Relaxed structures: Pnnm InS(101) on P63mc InN(10-10)

1 cell of InS(101) on 3 of InN(10-10), with [10-1] along [0001]; the film is strained by −0.7% and −4.3% in the plane and +1.3% along its normal. The learned potential PET-MAD placed the film on the substrate, for up to three pairs of terminations. DFT then relaxed up to 6 Å on each side of the interface, with the rest of the substrate held and the rest of the film rigid, and the same atoms of each slab alone.

The interface (80 In, 48 N and 32 S atoms), relaxed in r2SCAN+rVV10:
160
Lattice="0 5.723 0 -10.6212 0 0 0 0 60.48" pbc="T T F"
N -8.852 3.538 7.2
N -5.312 3.538 7.2
N -1.771 3.538 7.2
In -8.853 5.551 7.489
In -5.313 5.551 7.489
In -1.772 5.551 7.489
In -7.081 2.881 8.131
In -3.54 2.881 8.131
In 0 2.881 8.131
N -7.083 0.724 8.215
N -3.542 0.724 8.215
N -0.002 0.724 8.215
N -7.081 3.559 10.249
N -3.541 3.559 10.249
N -0.001 3.559 10.249
In -7.082 5.714 10.316
In -3.542 5.714 10.316
In -0.001 5.714 10.316
N -8.852 0.715 11.276
N -5.312 0.715 11.276
N -1.772 0.715 11.276
In -8.851 2.888 11.266
In -5.311 2.888 11.266
In -1.771 2.888 11.266
In -8.851 0.011 13.321
In -5.311 0.011 13.321
In -1.77 0.011 13.321
N -8.851 3.566 13.321
N -5.311 3.566 13.321
N -1.77 3.566 13.321
N -7.081 0.705 14.343
N -3.54 0.705 14.343
N 0 0.705 14.343
In -7.081 2.872 14.343
In -3.54 2.872 14.343
In 0 2.872 14.343
In -7.081 0.011 16.387
In -3.54 0.011 16.387
In 0 0.011 16.387
N -7.081 3.566 16.387
N -3.54 3.566 16.387
N 0 3.566 16.387
N -8.851 0.705 17.409
N -5.311 0.705 17.409
N -1.77 0.705 17.409
In -8.851 2.872 17.409
In -5.311 2.872 17.409
In -1.77 2.872 17.409
In -8.851 0.011 19.453
In -5.311 0.011 19.453
In -1.77 0.011 19.453
N -8.851 3.566 19.453
N -5.311 3.566 19.453
N -1.77 3.566 19.453
N -7.081 0.705 20.476
N -3.54 0.705 20.476
N 0 0.705 20.476
In -7.081 2.872 20.476
In -3.54 2.872 20.476
In 0 2.872 20.476
In -7.081 0.011 22.52
In -3.54 0.011 22.52
In 0 0.011 22.52
N -7.081 3.566 22.52
N -3.54 3.566 22.52
N 0 3.566 22.52
N -8.851 0.705 23.542
N -5.311 0.705 23.542
N -1.77 0.705 23.542
In -8.851 2.872 23.542
In -5.311 2.872 23.542
In -1.77 2.872 23.542
In -8.855 0.003 25.587
In -5.307 0.008 25.572
In -1.768 0.006 25.58
N -8.847 3.557 25.591
N -5.322 3.565 25.587
N -1.765 3.56 25.592
N -7.075 0.697 26.586
N -3.54 0.706 26.58
N -0.004 0.683 26.613
In -10.614 2.849 26.599
In -7.082 2.861 26.613
In -3.549 2.868 26.589
In -7.022 0.008 28.624
In -3.541 0.034 28.632
N -3.553 3.59 28.624
N -10.586 3.529 28.659
N -7.087 3.551 28.683
In -0.04 5.705 28.667
N -8.834 0.631 29.596
N -5.293 0.746 29.647
In -1.778 2.852 29.587
N -1.791 0.704 29.665
In -8.833 2.767 29.684
In -5.289 2.895 29.687
In -8.676 5.246 31.459
In -4.985 0.392 31.822
In -2.247 0.382 31.849
S -1.927 3.498 31.988
S -5.513 3.681 32.072
S -7.246 1.141 32.562
S -10.552 0.665 32.686
In -10.166 3.122 32.722
In -4.803 3.636 34.771
In -7.585 0.775 35.126
S -10.434 3.368 35.172
S -5.122 0.45 35.299
S -2.045 0.432 35.302
S -7.231 3.353 35.311
In -10.24 0.211 35.622
In -2.268 2.902 35.645
In -4.739 0.587 37.846
In -7.507 3.451 37.851
S -10.389 0.242 38.182
S -1.879 3.12 38.185
S -7.174 0.229 38.313
S -5.065 3.08 38.307
In -10.058 2.743 38.64
In -2.204 5.616 38.649
In -7.507 0.229 40.858
In -4.739 3.089 40.852
S -10.389 2.743 41.188
S -1.879 5.621 41.192
S -7.174 2.73 41.319
S -5.065 5.581 41.313
In -10.058 5.245 41.647
In -2.204 2.394 41.655
In -7.507 2.731 43.864
In -4.739 5.59 43.859
S -1.879 2.4 44.198
S -10.389 5.245 44.194
S -5.065 2.36 44.32
S -7.174 5.231 44.326
In -10.058 2.023 44.653
In -2.204 4.896 44.662
In -4.739 2.369 46.865
In -7.507 5.232 46.871
S -10.389 2.023 47.201
S -1.879 4.901 47.205
S -7.174 2.01 47.332
S -5.065 4.861 47.326
In -2.204 1.674 47.668
In -10.058 4.524 47.66
In -7.434 2.15 49.915
In -4.814 5.011 49.914
S -5.004 1.833 50.246
S -1.855 1.785 50.234
S -10.4 4.647 50.229
S -7.245 4.695 50.241
In -9.997 1.486 50.603
In -2.255 4.344 50.614
In -4.917 2.122 52.86
In -7.331 4.985 52.856
In -2.263 1.351 53.062
In -9.984 4.212 53.057
S -10.406 1.669 53.161
S -1.838 4.532 53.168
S -7.265 1.716 53.266
S -4.98 4.578 53.258

The strained slab of Pnnm InS(101) alone (32 In and 32 S atoms), relaxed in r2SCAN+rVV10:
64
Lattice="0 5.723 0 -10.6212 0 0 0 0 34.56" pbc="T T F"
S -10.287 0.527 6.833
S -1.941 3.391 6.805
S -7.136 0.576 6.882
S -5.097 3.437 6.876
In -4.663 0.909 7.012
In -7.569 3.771 7.014
In -2.024 0.12 7.211
In -10.21 2.984 7.212
In -7.56 0.78 9.429
In -4.669 3.641 9.421
S -1.925 0.409 9.82
S -5.086 0.459 9.815
S -10.311 3.271 9.819
S -7.143 3.321 9.817
In -10.109 0.093 10.13
In -2.126 2.954 10.142
In -4.724 0.574 12.383
In -7.492 3.437 12.388
S -10.374 0.228 12.718
S -1.864 3.106 12.722
S -7.159 0.215 12.85
S -5.05 3.066 12.844
In -10.043 2.73 13.177
In -2.188 5.603 13.186
In -7.492 0.216 15.395
In -4.724 3.075 15.389
S -10.374 2.73 15.725
S -1.864 5.608 15.729
S -7.159 2.717 15.856
S -5.05 5.568 15.85
In -2.188 2.381 16.192
In -10.043 5.231 16.184
In -7.492 2.717 18.401
In -4.724 5.577 18.396
S -1.864 2.386 18.735
S -10.374 5.231 18.731
S -5.05 2.346 18.857
S -7.159 5.218 18.863
In -10.043 2.01 19.19
In -2.188 4.882 19.199
In -4.724 2.355 21.402
In -7.492 5.219 21.408
S -10.374 2.01 21.738
S -1.864 4.888 21.742
S -7.159 1.997 21.869
S -5.05 4.848 21.863
In -2.188 1.661 22.205
In -10.043 4.511 22.197
In -7.418 2.137 24.452
In -4.798 4.998 24.451
S -4.989 1.819 24.783
S -1.839 1.772 24.771
S -10.385 4.634 24.766
S -7.229 4.682 24.778
In -9.982 1.472 25.14
In -2.24 4.331 25.151
In -4.901 2.109 27.397
In -7.316 4.972 27.393
In -2.247 1.338 27.598
In -9.969 4.199 27.593
S -10.391 1.656 27.697
S -1.823 4.519 27.705
S -7.25 1.702 27.803
S -4.965 4.565 27.795
